Relaxed structures from a DFT study of Zr on Al's site paired with one Al vacancy in Al3Zr (I4/mmm)

They can include metastable forms and reference structures, such as a clean host or a free molecule. Learned potentials proposed many of the starting structures, and made any amorphous part.

A periodic cell (Al148Zr51), relaxed in r2SCAN:
199
Lattice="-10.004 10.004 -8.6122 -10.004 10.004 8.6122 10.004 10.004 -8.6122" pbc="T T T"
Al -2.011 18.001 -15.06
Al -2.024 15.979 -12.921
Al 2.022 15.979 -12.921
Al -0.001 17.924 -12.931
Al -4.034 17.989 -12.921
Al -2.092 20.013 -12.927
Al -4.037 22.034 -12.918
Al -4.028 15.983 -10.77
Al -0.001 16.007 -10.771
Al -4.02 20.007 -10.763
Zr -2.001 13.999 -10.658
Zr 2 13.999 -10.658
Zr -2.083 17.938 -10.67
Zr -6.017 18.005 -10.654
Zr -6.012 22.015 -10.657
Zr -2.086 22.068 -10.669
Zr -6.013 13.995 -10.648
Al -0.001 18.039 -8.66
Al -1.977 20.018 -8.662
Al -8.014 10.007 -8.594
Al 8.012 10.007 -8.594
Al -10.005 11.996 -8.59
Al -6.005 12.001 -8.605
Al -2.001 12.001 -8.616
Al 1.999 12.001 -8.616
Al 6.003 12.001 -8.605
Al -8.007 14.004 -8.603
Al -4.001 13.999 -8.615
Al -0.001 13.995 -8.616
Al 3.999 13.999 -8.615
Al -10.005 16.006 -8.605
Al -6.011 16.008 -8.61
Al -1.997 16.002 -8.607
Al 1.996 16.002 -8.607
Al -8.008 18.007 -8.608
Al -4.013 18.015 -8.604
Al -6.017 20.01 -8.614
Al -8.007 22.01 -8.614
Al -4.008 22.001 -8.608
Al -6.012 24.011 -8.615
Al -8.007 26.015 -8.609
Al -10.005 28.024 -8.596
Zr -5.998 10.004 -6.562
Zr -2 10.003 -6.572
Zr 1.998 10.003 -6.572
Zr 5.997 10.004 -6.562
Zr -10.005 14.009 -6.55
Zr -5.988 14.016 -6.578
Zr -1.997 14.007 -6.572
Zr 1.995 14.007 -6.573
Zr 5.986 14.016 -6.578
Zr -10.005 18.009 -6.569
Zr -6.002 18.013 -6.57
Zr -2.002 18.01 -6.573
Zr -10.005 22.01 -6.572
Zr -6.004 22.007 -6.569
Zr -10.005 26.008 -6.561
Al -0.001 8 -6.46
Zr -10.005 10.005 -6.49
Al -0.001 12.004 -6.45
Al -0.001 16.013 -6.454
Al -3.997 20.012 -6.457
Al -7.994 7.997 -6.448
Al -3.998 8.001 -6.449
Al 3.996 8.001 -6.45
Al -12.014 12.019 -6.421
Al -7.996 12.019 -6.421
Al -3.997 12.006 -6.44
Al 3.996 12.006 -6.441
Al -12.007 16.008 -6.42
Al -8.003 16.008 -6.42
Al -3.999 16.012 -6.439
Al -12.004 20.008 -6.442
Al -8.006 20.008 -6.442
Al -12.007 24.007 -6.445
Al -8.003 24.007 -6.445
Al -3.989 5.991 -4.31
Al -0.001 6.001 -4.303
Al 3.988 5.991 -4.31
Al -5.971 7.985 -4.309
Al -1.997 7.999 -4.309
Al 1.995 7.999 -4.309
Al -7.914 10.009 -4.314
Al -3.988 10.005 -4.303
Al -0.001 10.003 -4.308
Al 3.986 10.005 -4.303
Al -5.969 12.03 -4.306
Al -1.996 12.008 -4.307
Al 1.995 12.008 -4.307
Al -10.005 12.131 -4.267
Al -12.036 14.04 -4.287
Al -7.974 14.04 -4.287
Al -3.989 14.018 -4.307
Al -0.001 14.011 -4.306
Al 3.988 14.018 -4.307
Al -14.021 16.019 -4.303
Al -10.005 15.992 -4.268
Al -5.988 16.019 -4.303
Al -1.995 16.016 -4.308
Al 1.994 16.016 -4.308
Al -12.005 18.007 -4.302
Al -8.005 18.007 -4.302
Al -3.994 18.015 -4.307
Al -0.001 18.015 -4.314
Al -14.009 20.008 -4.305
Al -10.005 20.004 -4.305
Al -6.001 20.008 -4.305
Al -1.998 20.012 -4.314
Al -12.007 22.005 -4.306
Al -8.003 22.004 -4.306
Al -3.995 22.005 -4.31
Al -14.019 23.999 -4.309
Al -10.005 23.999 -4.301
Al -5.991 23.999 -4.309
Zr -10.005 10.022 -2.36
Al -5.978 5.979 -2.158
Al -1.997 5.997 -2.163
Al 1.995 5.997 -2.163
Al -5.986 10.003 -2.15
Al -1.995 10.004 -2.168
Al 1.993 10.004 -2.168
Al -1.997 14.012 -2.17
Al 1.996 14.012 -2.171
Al -14.011 18.012 -2.16
Al -10.005 17.973 -2.162
Al -5.998 18.012 -2.16
Al -1.997 18.015 -2.158
Al -14.009 22.005 -2.169
Al -10.005 22.002 -2.17
Al -6 22.005 -2.169
Zr -7.923 7.934 -2.058
Zr -7.92 12.064 -2.057
Al -14.009 14.03 -2.148
Al -6.001 14.03 -2.149
Zr -3.993 3.991 -2.036
Zr -0.001 3.997 -2.033
Zr -3.989 8.001 -2.042
Zr -0.001 8.001 -2.042
Zr -3.994 12.011 -2.045
Zr -0.001 12.008 -2.049
Zr -16.017 16.015 -2.041
Zr -12.027 16.023 -2.039
Zr -7.982 16.023 -2.039
Zr -3.993 16.015 -2.041
Zr -0.001 16.015 -2.042
Zr -16.013 20.011 -2.039
Zr -12.002 20.002 -2.048
Zr -8.008 20.002 -2.048
Zr -3.996 20.011 -2.039
Al -10.005 11.999 -0.08
Al -1.999 4 0.01
Al -3.995 6.003 0.002
Al -5.993 8.01 0.008
Al -1.998 8.003 0.004
Al -8.029 10.014 -0.049
Al -3.988 10.006 -0.002
Al -0.001 10.005 -0.003
Al -5.997 11.997 0.005
Al -1.999 12.006 -0.002
Al -11.984 14.017 -0.016
Al -8.026 14.017 -0.016
Al -3.993 14.007 -0.003
Al -0.001 14.007 -0.003
Al -14.003 16.017 -0.004
Al -10.005 15.98 -0.03
Al -6.006 16.017 -0.004
Al -1.999 16.011 0.003
Al -16.01 18.011 0.004
Al -12.009 18.002 -0.004
Al -8 18.002 -0.005
Al -4 18.011 0.003
Al -14.004 20.007 -0.002
Al -10.005 20.008 -0.004
Al -6.005 20.007 -0.002
Zr -8.004 8.006 2.039
Zr -4.004 8.009 2.042
Zr -12.003 12.011 2.04
Zr -8.007 12.011 2.04
Zr -4.002 12.003 2.043
Zr -15.998 15.998 2.036
Zr -11.999 16.005 2.045
Zr -8.01 16.005 2.045
Zr -4.012 15.998 2.036
Al -10.005 10.01 2.112
Al -6.007 6.008 2.174
Al -6.008 10.008 2.155
Al -13.999 14.003 2.154
Al -10.005 14.004 2.183
Al -6.011 14.003 2.154
Al -6.011 8.011 4.305
Al -8.008 10.008 4.298
Al -10.005 12.002 4.303
Al -6.011 12.001 4.302
Al -12.003 13.999 4.308
Al -8.007 13.999 4.308
Al -8.009 8.011 6.454
Al -12 12.002 6.456
Al -8.01 12.002 6.456
Zr -10.005 10.007 6.573

A periodic cell (Al148Zr51), relaxed in r2SCAN:
199
Lattice="-10.004 10.004 -8.6122 -10.004 10.004 8.6122 10.004 10.004 -8.6122" pbc="T T T"
Al -1.98 17.998 -15.067
Al 2.021 15.984 -12.952
Al 0.019 17.916 -12.969
Al -2.024 15.978 -12.926
Al -4.033 17.984 -12.922
Al -2.086 20.006 -12.938
Al -4.032 22.032 -12.922
Al -4.028 15.98 -10.77
Al 0.001 16.003 -10.794
Al -4.009 20.008 -10.773
Zr -2.003 13.997 -10.654
Zr 2 13.996 -10.656
Zr -2.083 17.93 -10.669
Zr -6.012 18.007 -10.653
Zr -6.01 22.01 -10.653
Zr -6.014 13.994 -10.649
Al 0.002 18.035 -8.662
Al -1.969 20.008 -8.659
Al -8.014 9.979 -8.56
Al -4.006 10.008 -8.607
Al -0.001 10.005 -8.612
Al 4.002 10.005 -8.61
Al 8.017 10.007 -8.591
Al -10.007 11.991 -8.591
Al -6.001 11.998 -8.602
Al -2.001 12.002 -8.611
Al 2 12.001 -8.611
Al 6.006 12.001 -8.607
Al -8.006 14.006 -8.605
Al -4.003 13.998 -8.612
Al -0.001 13.993 -8.615
Al 4.003 13.998 -8.616
Al -6.009 16.005 -8.611
Al -1.997 15.997 -8.606
Al 1.998 15.996 -8.606
Al -8.006 18.008 -8.609
Al -4.011 18.013 -8.602
Al -6.015 20.009 -8.61
Al -8.006 22.007 -8.61
Al -4.01 22.003 -8.602
Al -10.008 24.014 -8.607
Al -6.007 24.017 -8.608
Al -8.007 26.038 -8.575
Al -9.979 28.022 -8.561
Zr -5.982 10.023 -6.564
Zr -2.001 10.001 -6.569
Zr 2 10.005 -6.567
Zr 5.999 10 -6.56
Zr -10 14.009 -6.56
Zr -5.996 14.014 -6.575
Zr -1.996 14.008 -6.569
Zr 1.998 14.005 -6.572
Zr -10.005 18.008 -6.567
Zr -6.002 18.011 -6.567
Zr -2.001 18.007 -6.573
Zr -10 22.009 -6.569
Zr -6.007 22.009 -6.567
Zr -10.023 25.991 -6.564
Zr -10.023 10.023 -6.496
Al -12.014 12.014 -6.456
Al -7.994 11.984 -6.454
Al -3.997 12.008 -6.451
Al 0.002 16.012 -6.45
Al -12.008 24.005 -6.451
Al -4.029 8.004 -6.447
Al -0.001 8.005 -6.444
Al 3.998 8.002 -6.44
Al 0 12.004 -6.445
Al 3.998 12.007 -6.441
Al -12.007 16.01 -6.441
Al -8.001 16.01 -6.44
Al -3.997 16.01 -6.439
Al -12.004 20.009 -6.445
Al -8.005 20.009 -6.443
Al -3.997 20.008 -6.446
Al -8.003 24.038 -6.447
Al -7.912 9.985 -4.357
Al -3.99 5.994 -4.312
Al 0 5.998 -4.306
Al 3.99 5.991 -4.307
Al -5.98 7.983 -4.34
Al -1.998 8.002 -4.307
Al 1.996 8.002 -4.306
Al -3.989 10.004 -4.308
Al 0 10.005 -4.304
Al 3.989 10.005 -4.303
Al -5.974 12.028 -4.314
Al -1.997 12.008 -4.306
Al 1.996 12.009 -4.303
Al -10.002 12.09 -4.326
Al -12.028 14.036 -4.31
Al -7.98 14.037 -4.31
Al -3.99 14.017 -4.307
Al 0 14.012 -4.301
Al 3.99 14.019 -4.304
Al -14.019 16.018 -4.304
Al -10.005 16.019 -4.303
Al -5.991 16.018 -4.307
Al -1.993 16.015 -4.303
Al 1.995 16.012 -4.307
Al -12.009 18.012 -4.303
Al -8.001 18.012 -4.306
Al -3.992 18.013 -4.303
Al -0.002 18.011 -4.311
Al -14.012 20.008 -4.301
Al -10.004 20.008 -4.304
Al -5.998 20.008 -4.306
Al -1.995 20.008 -4.306
Al -12.007 22.005 -4.306
Al -8.002 22.006 -4.307
Al -3.994 22.004 -4.307
Al -14.017 23.998 -4.307
Al -10.004 23.997 -4.308
Al -5.994 23.998 -4.312
Zr -9.997 9.997 -2.363
Al -5.975 5.975 -2.18
Al -1.998 5.998 -2.172
Al 1.997 5.998 -2.166
Al -5.999 10.003 -2.182
Al -1.997 10.005 -2.17
Al 1.995 10.005 -2.163
Al -10.004 14.014 -2.161
Al -5.976 14.032 -2.158
Al -1.996 14.012 -2.159
Al 1.997 14.015 -2.153
Al -14.015 18.011 -2.153
Al -10.005 18.013 -2.163
Al -5.998 18.011 -2.166
Al -14.012 22.004 -2.159
Al -10.005 22.005 -2.17
Al -5.998 22.006 -2.172
Zr -7.918 7.918 -2.062
Zr -12.081 12.081 -2.058
Zr -7.926 12.087 -2.057
Al -14.033 14.033 -2.15
Al -1.991 18.013 -2.14
Zr -3.988 3.988 -2.039
Zr 0 3.997 -2.038
Zr -3.992 8.004 -2.043
Zr 0.001 8.001 -2.044
Zr -3.993 12.007 -2.042
Zr 0.001 12.008 -2.044
Zr -16.021 16.021 -2.038
Zr -12.006 16.014 -2.041
Zr -8.003 16.016 -2.041
Zr -3.99 16.018 -2.037
Zr 0.004 16.016 -2.035
Zr -16.016 20.004 -2.035
Zr -12.008 20.007 -2.044
Zr -8.001 20.008 -2.044
Zr -3.997 20.008 -2.038
Al -8.031 10.002 -0.05
Al -1.996 3.998 0.006
Al -3.994 6.001 -0.004
Al -0.001 6.002 0.002
Al -5.992 8.006 0.006
Al -1.997 8.004 0.001
Al -3.989 10.005 -0.003
Al -0.001 10.005 0
Al -10.003 11.973 -0.047
Al -5.993 12.001 0.006
Al -1.998 12.006 0.001
Al -11.998 14.014 0.01
Al -8.009 14.015 0.011
Al -3.994 14.007 0
Al -14.013 16.011 0.005
Al -10.005 16.02 0.002
Al -6.001 16.014 0.001
Al -1.994 16.005 0.01
Al -16.034 18.011 0.037
Al -12.003 18.011 0.002
Al -8.004 18.011 0.003
Al -4.001 18.011 0.007
Zr -4.013 4.013 2.036
Zr -8.002 8.002 2.037
Zr -4.001 8.006 2.04
Zr -12.004 12.004 2.041
Zr -8.003 12.005 2.039
Zr -4.003 12 2.043
Zr -15.984 15.984 2.034
Zr -12.005 16.011 2.045
Zr -8.007 16.006 2.045
Zr -4.01 16.001 2.037
Al -10.002 10.002 2.128
Al -6.008 6.008 2.172
Al -6.008 10.002 2.162
Al -14.002 14.002 2.165
Al -10.004 14.001 2.166
Al -6.006 14.001 2.173
Al -6.008 8.009 4.305
Al -8.007 10.006 4.301
Al -10.003 11.999 4.306
Al -6.011 11.997 4.309
Al -12 13.998 4.306
Al -8.009 13.996 4.309
Al -8.008 8.008 6.431
Al -11.997 11.998 6.463
Al -8.009 11.995 6.472
Zr -10 10 6.575

A periodic cell (Al148Zr51), relaxed in r2SCAN:
199
Lattice="-10.004 10.004 -8.6122 -10.004 10.004 8.6122 10.004 10.004 -8.6122" pbc="T T T"
Al -2.011 17.998 -15.06
Al -2.025 15.976 -12.923
Al 2.03 15.972 -12.906
Al 0.004 17.913 -12.932
Al -4.031 17.983 -12.922
Al -2.087 20.005 -12.934
Al -4.032 22.032 -12.925
Al -4.028 15.98 -10.771
Al 0.02 15.992 -10.764
Al -4.003 20.006 -10.771
Zr -6.015 13.994 -10.655
Zr -2.001 14 -10.657
Zr 1.982 13.99 -10.652
Zr -2.072 17.92 -10.67
Zr -6.01 18.007 -10.658
Zr -6.009 22.008 -10.652
Al 0.013 18.036 -8.662
Al -1.967 20.003 -8.658
Al -8.017 10.005 -8.595
Al -4 10.004 -8.611
Al 4.001 10.005 -8.614
Al 8.011 10.008 -8.599
Al -10.008 11.997 -8.599
Al -6.006 12.003 -8.61
Al -2.001 12.002 -8.613
Al 1.996 12.009 -8.617
Al 6.007 12.011 -8.614
Al -8.009 14.003 -8.611
Al -4.002 13.998 -8.615
Al 0.003 13.987 -8.615
Al 3.998 14.033 -8.645
Al -6.01 16.006 -8.617
Al -1.997 15.995 -8.604
Al 2.014 15.994 -8.615
Al -8.008 18.008 -8.615
Al -4.008 18.01 -8.605
Al -6.014 20.007 -8.614
Al -8.007 22.009 -8.61
Al -4.008 22.005 -8.601
Al -6.009 24.01 -8.609
Al -8.007 26.013 -8.604
Al -10.005 28.025 -8.595
Zr -6 10.007 -6.562
Zr -1.999 10.005 -6.572
Zr 2 10.005 -6.572
Zr 5.999 10.005 -6.563
Zr -10.005 14.009 -6.563
Zr -5.993 14.017 -6.58
Zr -1.998 14.006 -6.569
Zr 2 14.007 -6.566
Zr -10.005 18.008 -6.572
Zr -6.003 18.009 -6.572
Zr -2 18.006 -6.572
Zr -10.005 22.007 -6.571
Zr -6.003 22.005 -6.569
Zr -10.007 26.008 -6.562
Zr -10.006 10.006 -6.493
Al -12.017 12.017 -6.461
Al 0.001 12.004 -6.454
Al 3.998 12.011 -6.457
Al -12.011 16.01 -6.457
Al 0.004 16.01 -6.461
Al -12.004 20.008 -6.454
Al -7.991 7.991 -6.429
Al -4 8.001 -6.424
Al -0.001 8.006 -6.443
Al 3.998 8.002 -6.446
Al -7.994 12.015 -6.448
Al -3.998 12.006 -6.44
Al -8.002 16.01 -6.446
Al -3.998 16.01 -6.445
Al -8.006 20.009 -6.443
Al -3.997 20.009 -6.445
Al -12.006 24.006 -6.44
Al -8.001 24.008 -6.424
Al -4.008 5.996 -4.273
Al -0.003 5.999 -4.306
Al 3.989 5.992 -4.307
Al -5.968 7.974 -4.294
Al -1.999 8 -4.302
Al 1.997 8.001 -4.306
Al -7.909 10 -4.319
Al -3.99 10.005 -4.3
Al -0.001 10.004 -4.304
Al 3.99 10.005 -4.306
Al -5.972 12.028 -4.311
Al -1.997 12.007 -4.306
Al 1.997 12.008 -4.309
Al -10.001 12.091 -4.322
Al -12.028 14.035 -4.313
Al -7.979 14.035 -4.31
Al -3.99 14.018 -4.308
Al 0.001 14.009 -4.308
Al 3.99 14.013 -4.303
Al -14.014 16.018 -4.303
Al -10.005 16.017 -4.306
Al -5.992 16.019 -4.307
Al -1.995 16.014 -4.309
Al 1.992 16.014 -4.302
Al -12.008 18.011 -4.309
Al -8.002 18.011 -4.306
Al -3.994 18.013 -4.307
Al 0 18.011 -4.312
Al -14.009 20.006 -4.308
Al -10.004 20.009 -4.304
Al -5.999 20.011 -4.306
Al -1.999 20.01 -4.31
Al -12.007 22.005 -4.306
Al -8 22.007 -4.302
Al -3.999 22.006 -4.301
Al -14.018 23.998 -4.308
Al -10.006 23.998 -4.3
Al -5.996 24.016 -4.273
Zr -9.996 9.995 -2.35
Al -2.033 6.001 -2.162
Al 1.996 5.999 -2.172
Al -5.988 9.984 -2.152
Al -1.995 10.005 -2.158
Al 1.996 10.004 -2.168
Al -10.002 14.007 -2.159
Al -5.976 14.032 -2.159
Al -1.997 14.01 -2.17
Al 1.999 14.011 -2.165
Al -14.011 18.009 -2.165
Al -10.004 18.012 -2.168
Al -5.999 18.012 -2.172
Al -1.996 18.014 -2.16
Al -14.01 22.005 -2.17
Al -10.005 22.003 -2.158
Al -6.002 22.041 -2.162
Zr -12.082 12.082 -2.057
Zr -7.916 12.076 -2.058
Al -14.032 14.032 -2.15
Zr -3.985 3.984 -2.036
Zr -0.004 4.003 -2.042
Zr -7.917 7.917 -2.05
Zr -3.986 8.022 -2.04
Zr -0.003 7.997 -2.048
Zr -3.997 12.005 -2.044
Zr 0.002 12.008 -2.046
Zr -16.017 16.017 -2.032
Zr -12.004 16.013 -2.04
Zr -8.003 16.014 -2.046
Zr -3.99 16.019 -2.042
Zr 0 16.012 -2.035
Zr -16.012 20.008 -2.035
Zr -12.008 20.006 -2.046
Zr -7.997 20.011 -2.048
Zr -4.003 20.012 -2.042
Al -8.033 9.991 -0.05
Al -2.007 3.997 -0.002
Al -4.029 6.006 -0.032
Al -0.001 6.003 -0.002
Al -5.99 7.99 -0.003
Al -2.005 8.008 -0.004
Al -3.983 10.001 -0.003
Al -0.002 10.003 -0.003
Al -9.999 11.971 -0.046
Al -5.992 12.001 0.009
Al -1.998 12.005 -0.001
Al -12.001 14.011 0.012
Al -8.006 14.012 0.007
Al -3.994 14.006 -0.003
Al 0 14.004 0.002
Al -14.006 16.013 0.003
Al -10.003 16.018 -0.001
Al -6.002 16.014 -0.004
Al -1.999 16.009 0.002
Al -16.009 18.011 0.009
Al -12.005 18.011 0.002
Al -8.004 18.012 -0.003
Al -3.999 18.013 0.001
Al -10.003 20.01 -0.003
Zr -4.017 4.017 2.035
Zr -7.999 7.999 2.047
Zr -4.003 8.004 2.046
Zr -12.003 12.003 2.041
Zr -8.002 12.004 2.041
Zr -4.002 12.002 2.043
Zr -15.997 15.997 2.041
Zr -12.001 16.007 2.043
Zr -8.006 16.007 2.04
Zr -4.013 15.997 2.033
Al -10.002 10.002 2.124
Al -6.006 6.006 2.201
Al -6.006 10 2.151
Al -14.005 14.004 2.196
Al -10.005 14.001 2.167
Al -6.006 14.002 2.167
Al -6.01 8.012 4.31
Al -8.007 10.004 4.3
Al -10.006 12.003 4.302
Al -6.011 11.999 4.303
Al -12.002 14.003 4.311
Al -8.009 13.998 4.305
Al -8.008 8.008 6.456
Al -12.003 12.003 6.463
Al -8.011 12 6.452
Zr -10.004 10.004 6.57

A periodic cell (Al148Zr51), relaxed in r2SCAN:
199
Lattice="-10.004 10.004 -8.6122 -10.004 10.004 8.6122 10.004 10.004 -8.6122" pbc="T T T"
Al -2.008 17.998 -15.055
Al -2.021 15.976 -12.919
Al 2.029 15.986 -12.913
Al 0.007 17.915 -12.925
Al -4.032 17.984 -12.92
Al -2.087 20.009 -12.931
Al -4.034 22.035 -12.923
Zr 0.003 20.002 -10.972
Al -4.026 15.981 -10.769
Al 0.01 16.007 -10.757
Al -4.005 20.007 -10.767
Zr -2 14 -10.655
Zr 2.006 14.002 -10.651
Zr -2.075 17.927 -10.663
Zr -6.01 18.007 -10.654
Zr -6.011 22.006 -10.653
Zr -6.014 13.997 -10.65
Zr 6.009 13.996 -10.648
Zr -6.014 26.02 -10.644
Al 0.038 18.036 -8.652
Al -1.967 20.004 -8.656
Al -8.017 10.006 -8.597
Al -3.999 10.006 -8.613
Al 4.001 10.007 -8.612
Al 8.013 10.004 -8.595
Al -10.012 12 -8.597
Al -6.005 12.005 -8.608
Al -1.994 12.007 -8.613
Al 1.997 12.002 -8.612
Al 6.007 12.002 -8.607
Al -8.009 14.006 -8.608
Al -4 14 -8.614
Al 0.012 14.014 -8.611
Al 4 13.982 -8.614
Al -6.01 16.007 -8.614
Al -1.994 15.999 -8.601
Al 2.038 16.036 -8.594
Al -8.008 18.008 -8.612
Al -4.009 18.012 -8.602
Al -6.016 20.008 -8.612
Al -8.009 22.006 -8.612
Al -4.008 22.002 -8.603
Al -6.01 24.007 -8.614
Al -8.009 26.011 -8.608
Al -10.004 28.022 -8.596
Zr -5.999 10.007 -6.57
Zr -1.999 10.006 -6.574
Zr 1.999 10.002 -6.57
Zr 6 10.003 -6.559
Zr -10.005 14.012 -6.562
Zr -5.993 14.019 -6.58
Zr -1.998 14.006 -6.569
Zr 2.001 14.005 -6.57
Zr 5.984 14.022 -6.583
Zr -10.009 18.008 -6.573
Zr -6.003 18.011 -6.569
Zr -1.998 18.007 -6.572
Zr -10.005 22.006 -6.57
Zr -6.003 22.004 -6.57
Zr -10.004 26.005 -6.562
Zr -5.992 25.998 -6.585
Zr -10.004 10.006 -6.493
Al -12.018 12.02 -6.453
Al -12.014 16.014 -6.451
Al 0.003 16.011 -6.457
Zr 1.983 18.008 -6.547
Al -12.01 20.004 -6.455
Al -7.99 7.994 -6.446
Al -4.001 8.002 -6.439
Al -0.002 8.005 -6.439
Al 3.999 8.002 -6.44
Al -7.993 12.016 -6.44
Al -3.999 12.007 -6.434
Al 0.002 12.006 -6.449
Al 3.999 12.005 -6.441
Al -8.004 16.012 -6.442
Al -3.996 16.011 -6.44
Al -8.008 20.007 -6.446
Al -3.996 20.007 -6.449
Al -12.009 24.002 -6.445
Al -8.002 24.006 -6.433
Al -3.99 5.998 -4.302
Al -0.001 5.999 -4.306
Al 3.991 5.991 -4.309
Al -5.971 7.983 -4.294
Al -1.998 8.002 -4.302
Al 1.998 8.001 -4.307
Al -7.906 9.995 -4.313
Al -3.991 9.999 -4.298
Al -0.001 10.004 -4.304
Al 3.99 10.004 -4.304
Al -5.972 12.022 -4.303
Al -1.997 12.006 -4.303
Al 1.997 12.009 -4.308
Al -10.005 12.095 -4.32
Al -12.03 14.038 -4.312
Al -7.98 14.034 -4.308
Al -3.991 14.015 -4.305
Al 0 14.011 -4.308
Al 3.989 14.027 -4.317
Al -14.021 16.027 -4.316
Al -10.006 16.019 -4.304
Al -5.992 16.018 -4.305
Al -1.995 16.014 -4.306
Al 1.997 16.021 -4.314
Al -12.009 18.012 -4.313
Al -8.001 18.011 -4.305
Al -3.995 18.013 -4.305
Al 0.001 18.011 -4.317
Al -14.013 20 -4.314
Al -10.006 20.007 -4.305
Al -5.999 20.008 -4.304
Al -1.997 20.008 -4.31
Al -12.008 22.003 -4.31
Al -8.002 22.007 -4.303
Al -3.994 22.005 -4.305
Al -14.018 23.995 -4.31
Al -10.003 24 -4.299
Al -5.99 24.005 -4.3
Al -2.004 6.001 -2.16
Al 1.995 6 -2.17
Al -2.003 10.002 -2.158
Al 1.993 10.002 -2.167
Al -14.033 14.031 -2.166
Al -10.002 14.008 -2.153
Al -5.977 14.032 -2.157
Al -2 14.007 -2.165
Al 1.997 14.009 -2.178
Al -14.013 18.011 -2.173
Al -10.007 18.012 -2.173
Al -5.999 18.011 -2.169
Al -1.993 18.013 -2.165
Al -14.011 22.006 -2.178
Al -10.002 22.007 -2.164
Al -5.999 22.004 -2.169
Al -5.973 5.994 -2.141
Zr -7.921 7.935 -2.062
Zr -3.983 8.003 -2.07
Al -5.992 9.985 -2.122
Zr -12.082 12.082 -2.057
Zr -7.923 12.079 -2.055
Zr -0.001 3.998 -2.038
Zr -0.006 8.001 -2.043
Zr -3.997 12.004 -2.039
Zr -0.001 12.005 -2.046
Zr -12.005 16.012 -2.04
Zr -8.004 16.015 -2.043
Zr -3.99 16.019 -2.039
Zr -0.001 16.009 -2.035
Zr -16.012 20.01 -2.03
Zr -12.006 20.01 -2.043
Zr -8.002 20.007 -2.046
Zr -3.996 20.007 -2.038
Al -2.012 4.023 0.004
Al -0.003 6.006 -0.001
Al -4.062 6.053 -0.005
Al -2.039 8.002 -0.001
Al -7.987 9.965 -0.038
Al -4.049 9.955 -0.003
Al -0.004 10.001 -0.002
Al -9.99 11.952 -0.043
Al -5.994 12.02 0.008
Al -2.011 11.982 0.001
Al -11.995 14.011 0.01
Al -8.011 14.014 0.009
Al -3.99 14.006 0
Al -0.008 14 0
Al -14.004 16.012 -0.002
Al -10.003 16.02 0
Al -6.002 16.011 -0.001
Al -1.999 16.01 0.006
Al -16.009 18.01 0.004
Al -12.005 18.01 -0.001
Al -8.003 18.01 0
Al -4 18.011 0.005
Al -10.003 20.006 -0.002
Zr -12.006 12.004 2.041
Zr -7.999 12.003 2.04
Zr -4.008 11.997 2.038
Zr -12.001 16.005 2.04
Zr -8.007 16.008 2.044
Zr -4.011 15.998 2.036
Al -6.011 6.036 2.127
Zr -3.99 8.006 2.065
Al -10.001 10.002 2.125
Al -6.011 9.975 2.118
Al -14.003 14.002 2.179
Al -10.002 13.998 2.161
Al -6.006 14.003 2.173
Al -6.01 8.009 4.282
Al -8.004 9.995 4.293
Al -10.004 12 4.3
Al -6.01 11.989 4.295
Al -11.999 13.999 4.308
Al -8.008 13.995 4.303
Al -8.006 8.009 6.45
Al -8.008 12 6.444
Al -12.002 12.003 6.459
Zr -10.005 10.006 6.574
